Relaxed structures: P63/mmc BN(0001) on I-42m Cu2HgGeS4(110)

15 cells of BN(0001) on 2 of Cu2HgGeS4(110), with [4-510] along [1-11]; the film is strained by +2.3% and −2.5% in the plane and +0.5% along its normal. The learned potential PET-MAD placed the film on the substrate, for up to three pairs of terminations. DFT then relaxed up to 6 Å on each side of the interface, with the rest of the substrate held and the rest of the film rigid, and the same atoms of each slab alone.

The interface (90 B, 24 Cu, 12 Ge, 12 Hg, 90 N and 48 S atoms), relaxed in r2SCAN+rVV10:
276
Lattice="6.5057 0 0 2.7638 12.4618 0 0 0 57.6" pbc="T T F"
S 5.654 0.709 7.284
S 3.783 6.94 7.284
Cu 3.713 0.481 8.071
Cu 1.842 6.712 8.071
Ge 6.45 0.008 9.164
S 4.916 4.013 9.164
Ge 4.579 6.239 9.164
S 3.045 10.244 9.164
S 2.125 0.643 9.461
S 6.76 6.873 9.461
Hg 2.739 3.097 9.683
Hg 7.374 9.328 9.683
S 5.414 0.829 11.031
S 3.543 7.06 11.031
Cu 5.505 3.138 11.193
Cu 3.634 9.368 11.193
Cu 1.454 6.194 11.314
Cu 6.089 12.425 11.314
S 1.155 3.945 11.457
S 5.79 10.176 11.457
Hg 0 0 13.198
S 2.41 0.869 13.198
Ge 2.317 3.115 13.198
S 4.495 3.673 13.198
Hg 4.635 6.231 13.198
S 7.045 7.1 13.198
Ge 6.952 9.346 13.198
S 2.625 9.904 13.198
S 1.182 3.96 14.945
S 5.817 10.191 14.945
Cu 3.253 0 15.139
Cu 5.57 3.115 15.139
Cu 1.382 6.231 15.139
Cu 3.699 9.346 15.139
S 5.37 0.844 15.333
S 3.5 7.075 15.333
Ge 0 0 17.081
S 2.178 0.558 17.081
Hg 2.317 3.115 17.081
S 4.727 3.984 17.081
Ge 4.635 6.231 17.081
S 6.813 6.789 17.081
Hg 6.952 9.346 17.081
S 2.856 10.215 17.081
S 5.37 0.844 18.828
S 3.5 7.075 18.828
Cu 3.253 0 19.022
Cu 5.57 3.115 19.022
Cu 1.382 6.231 19.022
Cu 3.699 9.346 19.022
S 1.182 3.96 19.216
S 5.817 10.191 19.216
Hg 0 0 20.964
S 2.41 0.869 20.964
Ge 2.317 3.115 20.964
S 4.495 3.673 20.964
Hg 4.635 6.231 20.964
S 7.045 7.1 20.964
Ge 6.952 9.346 20.964
S 2.625 9.904 20.964
S 1.182 3.96 22.711
S 5.817 10.191 22.711
Cu 3.253 0 22.905
Cu 5.57 3.115 22.905
Cu 1.382 6.231 22.905
Cu 3.699 9.346 22.905
S 5.37 0.844 23.099
S 3.5 7.075 23.099
Ge 0 0 24.846
S 2.178 0.558 24.846
Hg 2.317 3.115 24.846
S 4.727 3.984 24.846
Ge 4.635 6.231 24.846
S 6.813 6.789 24.846
Hg 6.952 9.346 24.846
S 2.856 10.215 24.846
S 5.354 0.839 26.596
S 3.485 7.066 26.601
Cu 5.625 3.098 26.754
Cu 3.744 9.324 26.756
Cu 3.194 0.039 26.862
Cu 7.829 6.271 26.862
S 1.225 3.956 26.988
S 5.846 10.186 26.984
Hg 5.042 6.187 28.401
Hg 3.173 12.436 28.398
S 4.45 3.737 28.616
S 2.547 9.988 28.595
Ge 2.25 3.141 28.843
Ge 6.866 9.37 28.841
S 2.582 0.911 28.887
S 7.212 7.143 28.883
Cu 4.104 9.857 30.015
Cu 6.005 3.647 30.05
S 1.493 3.909 30.706
S 6.083 10.127 30.698
N 2.621 0.113 33.721
B 6.372 0.671 33.717
N 4.974 0.944 33.709
B 2.219 1.501 33.725
N 0.821 1.775 33.738
B 4.571 2.33 33.708
N 3.174 2.606 33.725
B 6.926 3.162 33.746
N 5.527 3.436 33.7
B 2.771 3.992 33.744
B 5.124 4.824 33.708
N 3.726 5.098 33.712
B 7.477 5.654 33.745
N 6.078 5.929 33.712
B 3.323 6.485 33.713
N 1.925 6.759 33.723
B 5.678 7.318 33.725
N 4.279 7.59 33.707
B 8.028 8.146 33.725
B 3.877 8.978 33.72
N 2.478 9.252 33.702
N 4.831 10.083 33.75
B 8.581 10.64 33.725
B 4.43 11.471 33.727
N 3.031 11.744 33.705
B 6.782 12.3 33.732
N 1.373 4.268 33.791
N 6.631 8.421 33.76
B 6.23 9.807 33.76
N 7.185 10.914 33.767
B 2.667 0.147 37.013
N 6.417 0.704 37.011
B 5.019 0.978 37.012
N 2.265 1.534 37.013
B 0.866 1.808 37.013
N 4.617 2.366 37.011
B 3.219 2.64 37.012
N 6.97 3.196 37.014
B 5.572 3.47 37.012
N 2.817 4.027 37.013
B 1.419 4.301 37.013
N 5.17 4.857 37.01
B 3.772 5.132 37.012
N 7.523 5.689 37.014
B 6.125 5.963 37.013
N 3.37 6.519 37.011
B 1.972 6.794 37.013
N 5.723 7.35 37.013
B 4.325 7.624 37.012
N 8.076 8.181 37.013
B 6.677 8.455 37.013
N 3.923 9.011 37.012
B 2.525 9.286 37.013
N 6.275 9.842 37.015
B 4.877 10.117 37.013
N 8.629 10.673 37.012
B 7.23 10.947 37.013
N 4.475 11.504 37.012
B 3.077 11.778 37.012
N 6.829 12.335 37.013
N 2.575 0.153 40.301
B 6.326 0.709 40.301
N 4.927 0.983 40.301
B 2.173 1.54 40.301
N 0.774 1.814 40.301
B 4.526 2.37 40.301
N 3.127 2.645 40.301
B 6.879 3.201 40.301
N 5.48 3.476 40.301
B 2.726 4.032 40.301
N 1.327 4.306 40.301
B 5.079 4.863 40.301
N 3.68 5.137 40.301
B 7.431 5.694 40.301
N 6.033 5.968 40.301
B 3.279 6.524 40.301
N 1.88 6.799 40.301
B 5.631 7.355 40.301
N 4.233 7.63 40.301
B 7.984 8.186 40.301
N 6.586 8.46 40.301
B 3.831 9.017 40.301
N 2.433 9.291 40.301
B 6.184 9.848 40.301
N 4.786 10.122 40.301
B 8.537 10.678 40.301
N 7.138 10.953 40.301
B 4.384 11.509 40.301
N 2.986 11.784 40.301
B 6.737 12.34 40.301
B 2.581 0.153 43.552
N 6.332 0.71 43.551
B 4.933 0.984 43.552
N 2.179 1.541 43.551
B 0.78 1.815 43.552
N 4.532 2.371 43.551
B 3.133 2.646 43.552
N 6.885 3.202 43.551
B 5.486 3.476 43.552
N 2.732 4.033 43.551
B 1.333 4.307 43.552
N 5.085 4.864 43.551
B 3.686 5.138 43.552
N 7.437 5.695 43.551
B 6.039 5.969 43.552
N 3.284 6.525 43.551
B 1.886 6.8 43.552
N 5.637 7.356 43.551
B 4.239 7.63 43.552
N 7.99 8.187 43.551
B 6.592 8.461 43.552
N 3.837 9.018 43.551
B 2.439 9.292 43.552
N 6.19 9.848 43.551
B 4.792 10.123 43.552
N 8.543 10.679 43.551
B 7.144 10.954 43.552
N 4.39 11.51 43.551
B 2.992 11.784 43.552
N 6.743 12.341 43.551
N 2.567 0.157 46.898
B 6.317 0.713 46.898
N 4.92 0.988 46.898
B 2.164 1.544 46.898
N 0.767 1.819 46.898
B 4.517 2.375 46.898
N 3.119 2.649 46.898
B 6.87 3.205 46.898
N 5.472 3.48 46.898
B 2.717 4.036 46.898
N 1.319 4.311 46.898
B 5.07 4.867 46.898
N 3.672 5.142 46.898
B 7.423 5.698 46.898
N 6.025 5.972 46.898
B 3.27 6.529 46.898
N 1.872 6.803 46.898
B 5.623 7.359 46.898
N 4.225 7.634 46.898
B 7.976 8.19 46.898
N 6.578 8.465 46.898
B 3.823 9.021 46.898
N 2.425 9.296 46.898
B 6.176 9.852 46.898
N 4.778 10.126 46.898
B 8.528 10.682 46.898
N 7.131 10.957 46.898
B 4.375 11.513 46.898
N 2.978 11.788 46.898
B 6.728 12.344 46.898
B 2.59 0.172 50.234
N 6.341 0.728 50.236
B 4.943 1.002 50.234
N 2.189 1.559 50.236
B 0.79 1.833 50.234
N 4.541 2.39 50.236
B 3.143 2.664 50.234
N 6.894 3.22 50.236
B 5.496 3.495 50.234
N 2.741 4.051 50.236
B 1.343 4.325 50.234
N 5.094 4.882 50.236
B 3.696 5.156 50.234
N 7.447 5.713 50.236
B 6.049 5.987 50.234
N 3.294 6.544 50.236
B 1.896 6.818 50.234
N 5.647 7.374 50.236
B 4.249 7.649 50.234
N 8 8.205 50.236
B 6.601 8.479 50.234
N 3.847 9.036 50.236
B 2.449 9.31 50.234
N 6.2 9.867 50.236
B 4.801 10.141 50.234
N 8.553 10.697 50.236
B 7.154 10.972 50.234
N 4.4 11.528 50.236
B 3.001 11.803 50.234
N 6.753 12.359 50.236

The strained slab of P63/mmc BN(0001) alone (90 B and 90 N atoms), relaxed in r2SCAN+rVV10:
180
Lattice="6.5057 0 0 2.7638 12.4618 0 0 0 30.24" pbc="T T F"
N 2.618 0.155 6.808
B 6.37 0.711 6.808
N 4.971 0.986 6.808
B 2.216 1.542 6.808
N 0.818 1.817 6.808
B 4.569 2.373 6.808
N 3.171 2.647 6.808
B 6.922 3.204 6.808
N 5.524 3.478 6.808
B 2.769 4.035 6.808
N 1.371 4.309 6.808
B 5.122 4.865 6.808
N 3.724 5.14 6.808
B 7.475 5.696 6.808
N 6.077 5.971 6.808
B 3.322 6.527 6.808
N 1.924 6.801 6.808
B 5.675 7.358 6.808
N 4.277 7.632 6.808
B 8.028 8.188 6.808
N 6.63 8.463 6.808
B 3.875 9.019 6.808
N 2.477 9.294 6.808
B 6.228 9.85 6.808
N 4.829 10.124 6.808
B 8.581 10.681 6.808
N 7.182 10.955 6.808
B 4.428 11.512 6.808
N 3.029 11.786 6.808
B 6.78 12.342 6.808
B 2.646 0.171 10.136
N 6.397 0.728 10.136
B 4.999 1.002 10.136
N 2.245 1.558 10.136
B 0.846 1.833 10.136
N 4.597 2.389 10.136
B 3.199 2.664 10.136
N 6.95 3.22 10.136
B 5.552 3.494 10.136
N 2.797 4.051 10.136
B 1.399 4.325 10.136
N 5.15 4.881 10.136
B 3.752 5.156 10.136
N 7.503 5.712 10.136
B 6.105 5.987 10.136
N 3.35 6.543 10.136
B 1.952 6.817 10.136
N 5.703 7.374 10.136
B 4.305 7.648 10.136
N 8.056 8.204 10.136
B 6.657 8.479 10.136
N 3.903 9.035 10.136
B 2.505 9.31 10.136
N 6.256 9.866 10.136
B 4.857 10.141 10.136
N 8.608 10.697 10.136
B 7.21 10.971 10.136
N 4.455 11.528 10.136
B 3.057 11.802 10.136
N 6.808 12.358 10.136
N 2.629 0.169 13.497
B 6.38 0.726 13.497
N 4.982 1 13.497
B 2.228 1.556 13.497
N 0.829 1.831 13.497
B 4.58 2.387 13.497
N 3.182 2.662 13.497
B 6.933 3.218 13.497
N 5.535 3.492 13.497
B 2.78 4.049 13.497
N 1.382 4.323 13.497
B 5.133 4.88 13.497
N 3.735 5.154 13.497
B 7.486 5.71 13.497
N 6.088 5.985 13.497
B 3.333 6.541 13.497
N 1.935 6.816 13.497
B 5.686 7.372 13.497
N 4.287 7.646 13.497
B 8.039 8.203 13.497
N 6.64 8.477 13.497
B 3.886 9.033 13.497
N 2.487 9.308 13.497
B 6.239 9.864 13.497
N 4.84 10.139 13.497
B 8.591 10.695 13.497
N 7.193 10.97 13.497
B 4.439 11.526 13.497
N 3.04 11.8 13.497
B 6.791 12.357 13.497
B 2.635 0.17 16.748
N 6.386 0.727 16.748
B 4.988 1.001 16.748
N 2.234 1.557 16.748
B 0.835 1.832 16.748
N 4.586 2.388 16.748
B 3.188 2.662 16.748
N 6.939 3.219 16.748
B 5.541 3.493 16.748
N 2.786 4.05 16.748
B 1.388 4.324 16.748
N 5.139 4.88 16.748
B 3.741 5.155 16.748
N 7.492 5.711 16.748
B 6.094 5.986 16.748
N 3.339 6.542 16.748
B 1.941 6.816 16.748
N 5.692 7.373 16.748
B 4.293 7.647 16.748
N 8.045 8.204 16.748
B 6.646 8.478 16.748
N 3.892 9.034 16.748
B 2.493 9.309 16.748
N 6.245 9.865 16.748
B 4.846 10.139 16.748
N 8.598 10.696 16.748
B 7.199 10.97 16.748
N 4.445 11.527 16.748
B 3.046 11.801 16.748
N 6.797 12.357 16.748
N 2.621 0.174 20.095
B 6.372 0.73 20.094
N 4.974 1.004 20.095
B 2.219 1.561 20.094
N 0.821 1.835 20.095
B 4.572 2.391 20.094
N 3.174 2.666 20.095
B 6.925 3.222 20.094
N 5.527 3.497 20.095
B 2.772 4.053 20.094
N 1.374 4.327 20.095
B 5.125 4.884 20.094
N 3.727 5.158 20.095
B 7.477 5.715 20.094
N 6.08 5.989 20.095
B 3.325 6.545 20.094
N 1.927 6.82 20.095
B 5.677 7.376 20.094
N 4.28 7.651 20.095
B 8.03 8.207 20.094
N 6.632 8.482 20.095
B 3.877 9.038 20.094
N 2.479 9.312 20.095
B 6.23 9.868 20.094
N 4.832 10.143 20.095
B 8.583 10.699 20.094
N 7.185 10.974 20.095
B 4.43 11.53 20.094
N 3.032 11.805 20.095
B 6.783 12.361 20.094
B 2.645 0.188 23.431
N 6.396 0.745 23.432
B 4.998 1.019 23.431
N 2.243 1.576 23.432
B 0.845 1.85 23.431
N 4.596 2.406 23.432
B 3.198 2.681 23.431
N 6.949 3.237 23.432
B 5.55 3.511 23.431
N 2.796 4.068 23.432
B 1.398 4.342 23.431
N 5.149 4.899 23.432
B 3.75 5.173 23.431
N 7.502 5.729 23.432
B 6.103 6.004 23.431
N 3.349 6.56 23.432
B 1.95 6.835 23.431
N 5.702 7.391 23.432
B 4.303 7.665 23.431
N 8.054 8.222 23.432
B 6.656 8.496 23.431
N 3.901 9.053 23.432
B 2.503 9.327 23.431
N 6.254 9.883 23.432
B 4.856 10.158 23.431
N 8.607 10.714 23.432
B 7.209 10.989 23.431
N 4.454 11.545 23.432
B 3.056 11.819 23.431
N 6.807 12.376 23.432
